Relaxed surfaces of Nb4WSi3 (I4/mcm)

Miller indices refer to the conventional cell with roughly a = 10.0 Å, c = 5.1 Å. A slab's termination, or an adsorbate's site, needn't be the most stable one. Unless it was free, the lattice is the bulk crystal's, which may come from another functional.

A (101) slab (24 Nb, 18 Si and 6 W atoms), relaxed in r2SCAN:
48
Lattice="7.4745 0 0 0.8542 7.4255 0 0 0 27.5951" pbc="T T F"
Nb 3.651 0.226 7.695
Si 7.944 4.882 7.945
Si 1.239 1.107 8.011
Nb 2.693 3.334 8.178
W 5.42 5.043 8.158
Si 5.053 2.296 8.484
Nb 7.192 7.331 8.479
Nb 2.622 6.059 8.977
Nb 7.387 2.825 9.529
Si 4.985 6.597 10.119
Nb 2.826 1.478 10.255
W 4.608 4.064 10.35
Si 0.465 0.383 10.435
Nb 7.375 5.53 10.606
Si 2.025 3.931 10.824
Nb 5.526 1.18 11.168
Nb 2.822 6.221 11.924
Si 6.305 3.474 12.254
Nb 0.933 1.895 12.542
W 3.751 3.337 12.666
Si 7.901 7.058 12.675
Nb 5.493 5.944 12.815
Si 3.309 0.811 13.043
Nb 0.95 4.565 13.456
Nb 5.67 1.338 14.139
Si 3.311 5.091 14.552
Nb 1.981 7.384 14.781
W 2.869 2.565 14.929
Si 7.048 6.27 14.92
Nb 5.688 4.007 15.053
Si 0.316 2.428 15.341
Nb 4.653 7.107 15.671
Nb 1.094 4.722 16.427
Si 4.595 1.971 16.771
Nb 6.72 0.372 16.989
W 2.012 1.838 17.245
Si 6.156 5.519 17.16
Nb 3.794 4.425 17.34
Si 2.49 6.731 17.476
Nb 6.708 3.077 18.066
Nb 4.852 7.269 18.618
Si 1.567 3.607 19.111
Nb 7.757 5.997 19.116
W 1.2 0.859 19.437
Nb 3.927 2.568 19.417
Si 5.381 4.796 19.584
Si 6.151 1.021 19.65
Nb 2.969 5.676 19.9

A (100) slab (24 Nb, 18 Si and 6 W atoms), relaxed in r2SCAN:
48
Lattice="5.0535 0 0 0 9.9482 0 0 0 29.1159" pbc="T T F"
Nb 0 0.83 7.529
Nb 2.527 9.119 7.529
Si 0 3.341 8.036
Si 2.527 6.607 8.036
Nb 2.527 2.269 8.746
Nb 0 7.68 8.746
Si 1.263 0 9.567
Si 3.79 0 9.567
W 1.263 4.974 9.603
W 3.79 4.974 9.603
Nb 0 2.148 10.402
Nb 2.527 7.8 10.402
Si 2.527 3.343 11.169
Si 0 6.605 11.169
Nb 2.527 0.775 11.758
Nb 0 9.173 11.758
Nb 0 4.213 12.351
Nb 2.527 5.735 12.351
Si 0 1.607 12.968
Si 2.527 8.341 12.968
Nb 2.527 2.784 13.772
Nb 0 7.165 13.772
W 1.263 0 14.558
W 3.79 0 14.558
Si 1.263 4.974 14.558
Si 3.79 4.974 14.558
Nb 0 2.784 15.344
Nb 2.527 7.165 15.344
Si 2.527 1.607 16.148
Si 0 8.341 16.148
Nb 2.527 4.213 16.765
Nb 0 5.735 16.765
Nb 0 0.775 17.358
Nb 2.527 9.173 17.358
Si 0 3.343 17.947
Si 2.527 6.605 17.947
Nb 2.527 2.148 18.714
Nb 0 7.8 18.714
Si 1.263 0 19.549
Si 3.79 0 19.549
W 1.263 4.974 19.513
W 3.79 4.974 19.513
Nb 0 2.269 20.37
Nb 2.527 7.68 20.37
Si 2.527 3.341 21.08
Si 0 6.607 21.08
Nb 2.527 0.83 21.587
Nb 0 9.119 21.587

A (211) slab (32 Nb, 24 Si and 8 W atoms), relaxed in r2SCAN:
64
Lattice="7.4745 0 0 -2.5625 10.0189 0 0 0 28.0369" pbc="T T F"
Si 3.254 5.077 7.515
Nb 1.066 3.69 7.659
Si 6.21 2.379 7.98
Si -1.201 7.455 8.106
W 3.698 2.374 8.233
Nb 5.665 4.939 8.586
Nb 1.131 6.351 8.634
Nb 0.233 9.625 8.867
Nb 3.782 7.046 9.275
Nb 0.902 1.745 9.443
Nb 5.481 0.325 9.49
Si -2.185 9.163 9.614
W 2.895 4.092 9.861
Si 0.291 4.467 10.172
Nb 5.635 2.945 10.648
Si 1.627 8.289 10.64
Si 3.283 1.682 10.658
Nb -0.789 7.133 10.753
Si 4.613 5.534 11.225
Si 7.04 0.849 11.53
W 2.035 5.853 11.506
Nb 3.984 8.305 11.918
Nb -0.616 9.783 11.856
Nb 1.121 2.909 12.145
Nb 4.654 0.464 12.555
Nb 3.776 3.586 12.828
Nb -0.762 5.115 12.78
W 1.171 7.568 13.147
Si 6.188 2.532 13.193
Si -1.394 7.867 13.493
Nb 3.972 6.325 13.934
Si 1.601 5.136 13.981
Nb 0.086 0.449 14.103
Si 2.457 1.637 14.056
Si 2.889 8.925 14.544
Si 5.344 4.241 14.844
W 0.324 9.224 14.89
Nb 0.281 3.187 15.209
Nb 4.82 1.658 15.257
Nb -0.596 6.309 15.482
Nb 2.937 3.865 15.892
Nb 4.986 8.487 16.119
Nb 2.112 7.009 16.181
W 2.023 0.92 16.531
Si 4.492 5.924 16.507
Si 6.919 1.239 16.812
Nb 2.284 9.66 17.284
Nb 5.897 3.829 17.389
Si 0.774 5.091 17.379
Si -0.132 8.503 17.397
Si 3.767 2.306 17.865
W 1.163 2.681 18.176
Si 3.68 7.629 18.422
Nb -1.423 6.448 18.547
Nb 3.156 5.028 18.594
Nb -2.287 9.746 18.762
Nb 1.262 7.167 19.17
Nb 2.927 0.422 19.403
Nb 5.868 1.834 19.451
W 0.36 4.399 19.804
Si 2.696 9.337 19.93
Si 5.323 4.394 20.056
Nb 2.991 3.083 20.378
Si 0.804 1.696 20.522

A (001) slab (40 Nb, 30 Si and 10 W atoms), relaxed in r2SCAN with the first 32 atoms held:
80
Lattice="9.9482 0 0 0 9.9482 0 0 0 26.1505" pbc="T T F"
Si 0 0 11.18
W 4.974 0 11.18
W 0 4.974 11.18
Si 4.974 4.974 11.18
Nb 2.194 0.774 12.444
Si 6.582 1.608 12.444
Nb 9.174 2.194 12.444
Nb 4.2 2.78 12.444
Si 1.608 3.366 12.444
Nb 7.168 4.2 12.444
Nb 2.78 5.749 12.444
Si 8.34 6.582 12.444
Nb 5.749 7.168 12.444
Nb 0.774 7.754 12.444
Si 3.366 8.34 12.444
Nb 7.754 9.174 12.444
Si 0 0 13.707
W 4.974 0 13.707
W 0 4.974 13.707
Si 4.974 4.974 13.707
Nb 7.754 0.774 14.97
Si 3.366 1.608 14.97
Nb 0.774 2.194 14.97
Nb 5.749 2.78 14.97
Si 8.34 3.366 14.97
Nb 2.78 4.2 14.97
Nb 7.168 5.749 14.97
Si 1.608 6.582 14.97
Nb 4.2 7.168 14.97
Nb 9.174 7.754 14.97
Si 6.582 8.34 14.97
Nb 2.194 9.174 14.97
Si 6.617 1.643 7.407
Si 1.643 3.331 7.407
Si 8.305 6.617 7.407
Si 3.331 8.305 7.407
Nb 2.23 0.731 7.607
Nb 9.217 2.23 7.607
Nb 4.243 2.744 7.607
Nb 7.204 4.243 7.607
Nb 2.744 5.705 7.607
Nb 5.705 7.204 7.607
Nb 0.731 7.718 7.607
Nb 7.718 9.217 7.607
W 4.974 0 8.438
W 0 4.974 8.438
Si 0 0 8.629
Si 4.974 4.974 8.629
Si 3.402 1.572 9.923
Si 8.376 3.402 9.923
Si 1.572 6.546 9.923
Si 6.546 8.376 9.923
Nb 7.779 0.78 9.951
Nb 0.78 2.17 9.951
Nb 5.754 2.805 9.951
Nb 2.805 4.194 9.951
Nb 7.144 5.754 9.951
Nb 4.194 7.144 9.951
Nb 9.168 7.779 9.951
Nb 2.17 9.168 9.951
Si 0 0 16.252
W 4.974 0 16.261
W 0 4.974 16.261
Si 4.974 4.974 16.252
Nb 2.241 0.685 17.491
Si 6.66 1.685 17.456
Nb 9.263 2.241 17.491
Nb 4.289 2.733 17.491
Si 1.685 3.289 17.456
Nb 7.215 4.289 17.491
Nb 2.733 5.659 17.491
Si 8.263 6.66 17.456
Nb 5.659 7.215 17.491
Nb 0.685 7.707 17.491
Si 3.289 8.263 17.456
Nb 7.707 9.263 17.491
W 4.974 0 18.631
W 0 4.974 18.631
Si 0 0 18.7
Si 4.974 4.974 18.7

A (321) slab (40 Nb, 30 Si and 10 W atoms), relaxed in r2SCAN:
80
Lattice="7.4745 0 0 3.2036 13.8151 0 0 0 25.96" pbc="T T F"
Si 3.246 4.21 7.486
Si 6.249 6.528 7.483
Si 2.066 0.088 7.684
Nb 7.768 8.687 7.734
Nb 5.884 11.224 7.843
Nb 1.129 2.754 7.872
W 7.774 13.336 7.886
Nb 2.944 9.55 8.245
Nb 8.613 5.709 8.253
Si 6.241 1.466 8.366
Nb 5.691 4.203 8.532
Si 5.359 8.662 8.506
Nb 3.098 12.655 8.6
W 3.716 1.808 8.708
Nb 3.785 6.545 8.7
Si 8.369 11.115 8.675
Si 9.089 8.023 9.812
Si 4.471 10.765 9.93
W 2.884 3.815 9.998
Nb 0.889 1.377 10.1
Nb 6.69 6.931 10.129
Nb 6.027 12.914 10.097
Si 7.774 4.196 10.163
Nb 6.861 9.815 10.55
Nb 8.683 13.748 10.532
Nb 5.659 2.841 10.981
Si 4.613 5.513 10.955
Nb 3.989 8.37 10.97
Nb 9.559 10.636 11.067
W 2.034 5.867 11.177
Si 3.607 12.785 11.154
Si 3.304 1.628 11.28
Si 7.386 12.124 12.204
Si 7.041 1.042 12.374
W 8.649 7.931 12.361
Nb 1.123 3.184 12.484
Nb 5.001 10.998 12.534
Nb 6.715 5.456 12.567
Si 6.084 8.312 12.595
Nb 1.959 0.1 12.995
Nb 3.808 3.994 12.965
Nb 3.969 6.911 13.426
Si 2.886 9.596 13.365
Nb 9.729 12.452 13.393
Nb 4.643 0.909 13.476
Si 6.2 3.051 13.586
W 7.795 9.977 13.599
Si 1.584 5.785 13.756
Si 2.463 2.466 14.68
Si 5.362 5.124 14.806
W 6.936 12.041 14.783
Nb 6.886 7.273 14.893
Nb 7.582 1.252 14.979
Nb 4.981 9.538 14.99
Si 4.357 12.395 15.005
Nb 7.762 4.161 15.428
Nb 2.109 8.094 15.41
Nb 9.754 10.978 15.831
Si 8.67 13.712 15.797
Nb 4.877 2.716 15.86
Nb 2.943 4.995 15.863
W 2.882 0.278 15.962
Si 4.499 7.143 16.03
Si 7.355 9.886 16.148
W 2.051 2.285 17.252
Si 8.076 6.793 17.285
Nb 5.185 11.363 17.26
Nb 5.872 5.253 17.36
Nb 3.279 13.705 17.428
Si 3.611 9.246 17.454
Si 7 2.627 17.594
Nb 6.026 8.359 17.715
Nb 7.831 12.2 17.707
Nb 4.637 1.339 18.088
W 1.196 4.573 18.074
Nb 3.086 6.685 18.117
Nb 8.676 9.221 18.226
Si 3.7 4.005 18.276
Si 2.72 11.38 18.477
Si 5.724 13.699 18.474

A (111) slab (40 Nb, 30 Si and 10 W atoms), relaxed in r2SCAN:
80
Lattice="11.1582 0 0 -2.2887 10.921 0 0 0 25.0406" pbc="T T F"
Si 5.26 6.508 7.624
Nb 9.843 3.831 8.184
Nb 0.424 5.915 8.174
Si 0.526 8.617 8.237
Si 4.198 10.224 8.202
Si 7.24 3.15 8.279
Nb 1.474 0.135 8.427
W 1.662 3.222 8.433
Nb 4.578 4.095 8.378
W 6.332 8.594 8.431
Nb 3.131 7.842 8.573
Nb 8.523 0.88 8.695
Si 3.605 1.625 8.764
Nb 7.414 5.703 8.877
Nb 9.21 7.931 8.955
Si -0.32 1.853 9.474
Si 2.537 5.428 9.555
Nb 6.023 1.442 9.92
Nb 1.96 10.182 9.884
Si 9.719 5.672 10.205
Nb 8.074 10.287 10.226
Nb 4.887 6.411 10.314
Si 6.161 4.053 10.438
Si -0.547 9.508 10.435
W 5.083 9.457 10.429
W 0.591 4.04 10.531
Nb 8.682 3.311 10.69
Nb 0.674 7.18 10.661
Si 7.066 7.874 10.777
Nb 1.818 1.212 10.906
Nb 3.63 3.456 10.949
Si 8.165 0.81 11.437
Si 3.003 8.231 11.432
Si 4.161 1.151 12.12
Nb 7.534 5.641 12.083
Nb 9.346 7.839 12.082
Nb 10.472 1.863 12.36
Nb 2.471 5.763 12.378
Si 5.023 5.006 12.548
Si -1.732 10.446 12.492
W 3.876 10.447 12.467
W -0.585 5.005 12.574
Nb 6.266 2.668 12.68
Nb 0.819 9.689 12.663
Si 1.418 3.38 12.921
Nb 5.103 7.613 12.958
Nb 6.914 9.811 12.957
Si 8.572 3.721 13.603
Si 0.288 7.221 13.609
Nb 1.949 1.076 14.091
Nb 3.762 3.319 14.135
Si 7.382 7.578 14.263
Nb 8.055 1.22 14.351
Nb 2.616 8.272 14.38
W 4.988 0.491 14.509
Si 10.576 0.478 14.602
Si 3.837 5.944 14.605
W 9.366 5.995 14.611
Nb -1.596 9.041 14.727
Nb 6.374 5.165 14.814
Si 4.729 9.78 14.836
Nb -0.444 3.089 15.12
Nb 1.331 5.27 15.157
Si 0.753 10.024 15.486
Si 5.899 2.678 15.566
Nb 5.239 7.521 16.085
Nb 7.035 9.749 16.164
Si 1.974 2.906 16.277
Nb 8.214 3.651 16.346
Nb 0.16 7.61 16.468
W 3.917 1.309 16.608
Nb 4.105 4.396 16.614
W 8.117 6.858 16.61
Nb 1.001 0.436 16.663
Si 9.497 1.381 16.762
Si -0.908 5.228 16.839
Si 2.764 6.835 16.803
Nb 6.894 0.7 16.857
Nb 2.866 9.537 16.866
Si 9.188 8.944 17.417

A (411) slab (40 Nb, 30 Si and 10 W atoms), relaxed in r2SCAN:
80
Lattice="10.3414 0 0 1.0807 11.1058 0 0 0 24.8144" pbc="T T F"
Si 7.491 6.34 7.468
Nb 2.888 8.022 7.591
Si 10.698 8.808 7.659
W 7.126 0.648 7.759
Si 9.395 1.655 7.976
Nb 5.053 5.188 8.016
Si 2.806 1.651 8.089
Nb 0.803 3.604 8.138
Nb 7.713 3.799 8.126
Nb 5.428 10.486 8.097
Si 5.585 7.794 8.246
Nb 8.003 8.887 8.29
Nb 2.212 10.709 8.253
Si 2.337 5.694 8.465
Nb 9.909 6.339 8.621
W 5.33 2.12 8.659
W 3.389 3.578 9.645
Nb 9.958 10.595 9.572
Si 3.838 9.135 9.665
Si 6.089 0.06 9.94
Nb 1.501 7.954 10.005
Nb 0.678 1.902 10.128
Nb 7.27 6.386 10.121
Si 5.848 4.164 10.219
Si 9.322 4.296 10.181
Nb 7.815 2.107 10.33
Nb 4.145 6.553 10.283
Nb 3.282 0.488 10.482
Si 9.013 8.316 10.631
W 1.483 4.883 10.755
Nb 6.183 8.922 10.827
Si 2.001 10.429 10.788
Nb 5.214 2.104 11.756
Si 9.407 0.679 11.871
W 9.951 6.197 11.854
Si 2.392 2.81 11.957
Nb 7.343 4.571 12.34
Nb 3.601 8.999 12.31
Nb 8.152 10.577 12.269
Si 2.093 6.833 12.354
Nb 9.907 3.188 12.546
Nb 4.117 4.767 12.505
Si 5.625 6.933 12.46
Nb 10.717 9.195 12.474
Si 7.571 1.981 12.943
Si 5.326 10.956 12.857
W 8.108 7.569 12.96
Nb 1.423 0.556 13.058
Si 5.717 3.337 14.026
Nb 1.535 4.843 13.987
W 6.235 8.883 14.059
Si 9.046 5.45 14.184
Nb 3.355 2.172 14.332
Nb 9.164 0.553 14.484
Nb 3.573 7.213 14.531
Si 8.737 9.47 14.633
Si 1.87 9.602 14.595
Nb 5.96 0.758 14.686
Nb 10.789 7.38 14.693
Nb 6.217 5.812 14.809
Si 0.548 2.6 14.874
Si 3.88 4.631 15.149
Nb 8.101 3.171 15.243
W 4.329 10.188 15.17
W 1.307 0.54 16.155
Nb 8.15 7.426 16.193
Si 5.381 8.072 16.35
Nb 10.056 4.879 16.524
Nb 5.506 3.057 16.562
Si 2.132 5.972 16.569
Si 3.831 1.009 16.725
Nb 2.29 3.28 16.717
Nb 10.347 9.967 16.689
Nb 6.914 10.161 16.676
Si 7.583 1.005 16.839
Nb 2.665 8.578 16.799
W 9.853 2.012 17.055
Si 7.361 4.958 17.155
Nb 4.83 5.743 17.223
Si 10.568 7.426 17.346

A (110) slab (32 Nb, 24 Si and 8 W atoms), relaxed in r2SCAN:
64
Lattice="7.4745 0 0 -3.4167 9.5121 0 0 0 28.8489" pbc="T T F"
Si 6.972 1.241 7.444
Si 6.185 3.493 7.43
Nb 1.11 3.091 8.519
Nb 3.83 4.084 8.467
Si 1.63 5.934 8.518
Nb 2.119 8.769 8.502
Si 3.282 1.191 8.57
Nb -0.429 7.899 8.552
Nb 0.95 0.316 9.438
Nb -0.77 5.138 9.434
Nb 5.612 2.032 9.548
Nb 3.945 6.764 9.582
W 3.742 0.008 10.932
W 2.87 2.37 10.924
Si 0.282 2.784 10.916
Si 4.599 4.343 10.9
W 2.016 4.756 10.904
W 1.185 7.127 10.909
Si -1.373 7.563 10.903
Si 2.904 9.091 10.911
Nb 0.951 0.337 12.309
Nb 5.658 2.041 12.346
Nb -0.761 5.101 12.304
Nb 3.978 6.793 12.313
Si 3.302 1.187 13.212
Si 1.603 5.945 13.194
Nb 1.113 3.09 13.399
Nb 3.794 4.055 13.4
Nb -0.591 7.839 13.403
Nb 2.09 8.797 13.404
Si -0.424 1.179 14.423
Si -1.285 3.577 14.426
Si -2.136 5.945 14.424
Si -2.989 8.323 14.425
Nb 1.972 0.701 15.449
Nb 4.653 1.667 15.45
Nb 0.26 5.471 15.445
Nb 2.94 6.429 15.446
Si 2.464 3.569 15.636
Si 0.746 8.323 15.655
Nb 0.108 2.715 16.503
Nb 4.815 4.419 16.54
Nb -1.628 7.475 16.536
Nb 3.111 9.167 16.545
W 3.75 0 17.945
Si 1.167 0.413 17.949
Si 5.484 1.972 17.933
W 2.896 2.386 17.925
W 2.024 4.748 17.917
Si -0.554 5.177 17.938
Si 3.722 6.705 17.946
W 1.165 7.141 17.94
Nb 0.154 2.724 19.301
Nb -1.595 7.504 19.267
Nb 4.816 4.44 19.411
Nb 3.12 9.13 19.415
Nb 4.656 1.665 20.329
Si 2.484 3.565 20.279
Nb 0.231 5.499 20.347
Nb 2.778 6.369 20.297
Si 0.719 8.334 20.331
Nb 1.936 0.672 20.381
Si -0.419 1.263 21.419
Si -1.206 3.515 21.405

A (112) slab (40 Nb, 30 Si and 10 W atoms), relaxed in r2SCAN:
80
Lattice="7.4745 0 0 0 14.0689 0 0 0 26.6701" pbc="T T F"
W 4.504 3.517 7.531
Si 1.996 3.517 7.97
Nb 1.773 9.105 8.082
Nb 1.773 11.998 8.082
Nb 2.823 1.043 8.248
Nb 2.823 5.991 8.248
Si 0.376 0.06 8.416
Si 0.376 6.974 8.416
Si 4.148 8.229 8.64
Si 4.148 12.874 8.64
Nb 5.458 1.09 9.128
Nb 5.458 5.945 9.128
Si 6.351 3.517 9.353
Nb 6.534 9.058 9.455
Nb 6.534 12.046 9.455
W 3.75 10.552 9.58
W 3.787 3.517 9.801
Nb 0.972 2.095 10.085
Nb 0.972 4.939 10.085
Si 1.137 10.552 10.252
Nb 1.952 8.035 10.496
Nb 1.952 13.069 10.496
Si 7.062 0.015 10.947
Si 7.062 7.02 10.947
Si 3.311 1.249 10.987
Si 3.311 5.785 10.987
Nb 4.665 8.036 11.444
Nb 4.665 13.068 11.444
Si 5.451 10.552 11.641
Nb 5.675 2.094 11.813
Nb 5.675 4.941 11.813
W 2.924 10.552 12.117
W 2.868 3.517 12.166
Nb 0.071 9.136 12.496
Nb 0.071 11.968 12.496
Si 0.312 3.517 12.555
Nb 1.13 0.993 12.871
Nb 1.13 6.041 12.871
Si 6.193 7.036 13.335
Si 2.456 8.311 13.335
Si 2.456 12.793 13.335
Si 6.193 14.068 13.335
Nb 3.782 0.993 13.799
Nb 3.782 6.041 13.799
Si 4.6 3.517 14.116
Nb 4.841 9.136 14.174
Nb 4.841 11.968 14.174
W 2.044 3.517 14.505
W 1.988 10.552 14.553
Nb 6.711 2.094 14.857
Nb 6.711 4.941 14.857
Si 6.936 10.552 15.03
Nb 0.247 8.036 15.226
Nb 0.247 13.068 15.226
Si 5.324 0.015 15.723
Si 1.601 1.249 15.683
Si 1.601 5.785 15.683
Si 5.324 7.02 15.723
Nb 2.96 8.035 16.174
Nb 2.96 13.069 16.174
Si 3.775 10.552 16.418
Nb 3.94 2.095 16.585
Nb 3.94 4.939 16.585
W 1.125 3.517 16.869
W 1.162 10.552 17.09
Nb 5.852 9.058 17.215
Nb 5.852 12.046 17.215
Si 6.035 3.517 17.317
Nb 6.928 1.09 17.542
Nb 6.928 5.945 17.542
Si 0.764 8.229 18.031
Si 0.764 12.874 18.031
Si 4.536 0.06 18.254
Si 4.536 6.974 18.254
Nb 2.089 1.043 18.422
Nb 2.089 5.991 18.422
Nb 3.139 9.105 18.588
Nb 3.139 11.998 18.588
Si 2.916 3.517 18.7
W 0.408 3.517 19.139

A (310) slab (32 Nb, 24 Si and 8 W atoms), relaxed in r2SCAN with the first 24 atoms held:
64
Lattice="5.0535 0 0 2.5268 15.7296 0 0 0 26.9433" pbc="T T F"
Si 2.527 6.753 11.133
Nb 2.527 9.397 11.397
Nb 5.054 10.866 11.886
Nb 5.054 1.836 12.005
W 1.263 4.719 12.15
W 3.79 4.719 12.15
Nb 5.054 7.601 12.294
Nb 2.527 14.301 12.413
Nb 2.527 0.041 12.903
Si 2.527 2.685 13.167
Si 5.054 13.139 13.261
Si 3.79 9.438 13.723
Si 6.317 9.438 13.723
Nb 2.527 11.764 13.682
Nb 2.527 7.112 13.764
Si 5.054 5.736 14.184
Si 5.054 0.461 14.279
Nb 5.054 3.105 14.543
Nb 2.527 4.574 15.032
Nb 5.054 11.274 15.151
W 3.79 14.157 15.296
W 6.317 14.157 15.296
Nb 2.527 1.31 15.44
Nb 5.054 8.009 15.559
Si 1.215 6.384 7.359
Si 3.838 6.384 7.359
Nb 5.054 8.706 7.593
Nb 5.054 4.079 7.666
Si 2.527 2.526 7.822
Si 5.054 13.01 8.086
Nb 5.054 15.631 8.322
Nb 5.054 1.479 8.78
Nb 2.527 8.159 8.822
Nb 2.527 13.8 9.048
W 3.797 10.971 9.106
W 6.31 10.971 9.106
Nb 2.527 4.896 9.156
Nb 5.054 6.321 9.769
Si 5.054 8.935 10.081
Si 5.054 3.701 10.151
Nb 2.527 2.304 10.527
Si 3.777 15.709 10.549
Si 6.33 15.709 10.549
Nb 5.054 13.424 10.686
Si 2.527 12.042 11.052
Nb 2.527 9.521 16.061
Si 2.527 6.823 16.328
Si 2.527 12.153 16.402
Nb 5.054 5.437 16.754
Nb 5.054 0.793 16.904
Si 1.294 3.14 16.913
Si 3.759 3.14 16.913
Si 5.054 15.157 17.357
Nb 5.054 12.556 17.524
Si 5.054 9.951 17.628
Nb 2.527 14.169 18.134
W 1.277 7.813 18.262
W 3.777 7.813 18.262
Nb 2.527 5.051 18.366
Nb 2.527 10.511 18.531
Nb 2.527 1.631 18.709
Nb 5.054 3.26 19.118
Si 5.054 5.863 19.39
Si 5.054 0.749 19.592

A (210) slab (40 Nb, 30 Si and 10 W atoms), relaxed in r2SCAN:
80
Lattice="5.0535 0 0 0 22.245 0 0 0 25.1164" pbc="T T F"
Si 0 17.7 7.47
Nb 2.527 9.467 7.605
Nb 2.527 12.795 7.691
Si 0 0.645 7.966
Nb 2.527 2.189 8.012
Si 1.317 4.493 8.023
Si 3.736 4.493 8.023
Si 0 8.163 8.041
Nb 0 20.241 8.112
W 1.274 15.624 8.326
W 3.779 15.624 8.326
Nb 0 10.776 8.364
Si 0 13.405 8.434
Nb 2.527 6.834 8.467
Nb 2.527 18.331 8.602
Nb 2.527 21.73 8.781
Nb 0 2.791 9.617
Si 2.527 11.043 9.593
Nb 0 6.047 9.712
Nb 0 17.722 10.135
Nb 2.527 13.623 10.229
W 1.253 8.879 10.318
W 3.8 8.879 10.318
Si 1.267 20.011 10.326
Si 3.787 20.011 10.326
Si 2.527 1.498 10.435
Nb 2.527 4.147 10.414
Si 2.527 16.321 10.403
Nb 0 0.063 10.628
Nb 0 11.79 10.817
Nb 0 14.977 10.898
Si 2.527 6.734 11.041
Si 0 4.377 11.788
Nb 2.527 18.39 11.973
Nb 2.527 21.627 12.009
Nb 2.527 11.042 12.211
Nb 0 6.949 12.442
Si 0 9.65 12.452
W 1.254 2.224 12.558
W 3.8 2.224 12.558
Si 1.276 13.347 12.558
Si 3.778 13.347 12.558
Si 0 17.044 12.665
Nb 0 19.745 12.674
Nb 2.527 15.652 12.905
Nb 2.527 5.067 13.107
Nb 2.527 8.304 13.143
Si 0 0.072 13.328
Si 2.527 19.96 14.076
Nb 0 11.717 14.219
Nb 0 14.903 14.3
Nb 0 4.386 14.489
Nb 2.527 0.302 14.702
Si 2.527 2.951 14.681
Si 2.527 10.373 14.713
Si 1.267 6.683 14.791
Si 3.787 6.683 14.791
W 1.253 17.815 14.798
W 3.8 17.815 14.798
Nb 2.527 13.071 14.887
Nb 0 8.972 14.981
Nb 0 20.647 15.404
Nb 0 1.658 15.5
Si 2.527 15.651 15.523
Nb 2.527 4.964 16.335
Nb 2.527 8.363 16.515
Nb 2.527 19.86 16.649
Si 0 13.289 16.682
W 1.274 11.07 16.79
W 3.779 11.07 16.79
Nb 0 15.918 16.752
Nb 0 6.453 17.005
Nb 2.527 2.26 17.105
Si 0 18.531 17.075
Si 1.317 22.201 17.094
Si 3.736 22.201 17.094
Si 0 3.804 17.15
Nb 2.527 13.899 17.425
Nb 2.527 17.227 17.512
Si 0 8.994 17.646

A (301) slab (32 Nb, 24 Si and 8 W atoms), relaxed in r2SCAN with the first 24 atoms held:
64
Lattice="9.9482 0 0 4.9741 9.0666 0 0 0 25.6704" pbc="T T F"
Si 11.556 5.724 10.943
Si 13.314 8.801 10.86
Nb 10.723 8.479 11.349
Nb 7.168 2.304 11.549
Si 4.974 3.785 11.594
W 9.948 3.785 11.594
Nb 7.168 5.266 11.64
Nb 5.749 8.158 11.839
Si 1.608 1.847 12.246
Si 8.34 7.836 12.329
Nb 4.2 1.525 12.735
Nb 2.78 4.417 12.935
Si 4.974 5.898 12.981
W 9.948 5.898 12.981
Nb 12.729 7.379 13.026
Nb 9.174 1.204 13.226
Si 8.34 3.959 13.632
Si 6.582 0.882 13.715
Nb 5.749 3.638 14.122
Nb 7.168 6.529 14.321
Nb 2.194 0.425 14.412
Si 4.974 8.01 14.367
W 9.948 8.01 14.367
Nb 10.723 3.316 14.612
Si 9.935 6.593 7.348
Nb 7.778 5.219 7.612
W 5.335 6.297 7.561
Nb 7.576 8.089 7.635
Nb 3.949 2.168 7.913
Si 3.361 4.782 8.087
Si 1.463 1.479 8.159
Si 10.042 8.78 8.509
Nb 10.714 4.25 8.581
Nb 12.181 7.161 8.733
W 4.975 8.456 8.86
Nb 7.271 1.139 8.959
Nb 5.739 3.991 9.15
Si 8.354 3.663 9.593
Si 6.639 6.721 9.626
Nb 9.225 6.448 9.935
Nb 2.832 0.178 10.162
W 9.917 1.631 10.181
Si 5.007 1.657 10.176
Nb 2.777 3.157 10.23
Nb 4.191 6.057 10.492
Si 3.319 2.971 15.032
Si 11.56 6.081 15.006
Nb 4.21 5.705 15.497
Nb 12.738 8.653 15.695
W 4.914 1.122 15.772
Si 9.96 1.069 15.772
Nb 7.77 2.637 15.933
Nb 9.25 5.407 16.04
Si 6.606 4.996 16.425
Si 8.343 8.078 16.4
Nb 5.739 7.797 16.783
Nb 2.275 1.535 16.974
W 4.831 3.34 16.985
Nb 12.115 4.561 17.024
Nb 10.803 7.697 17.212
Si 10.011 3.044 17.31
Si 6.485 1.175 17.707
Si 13.311 6.955 17.799
Nb 8.92 0.464 18.038
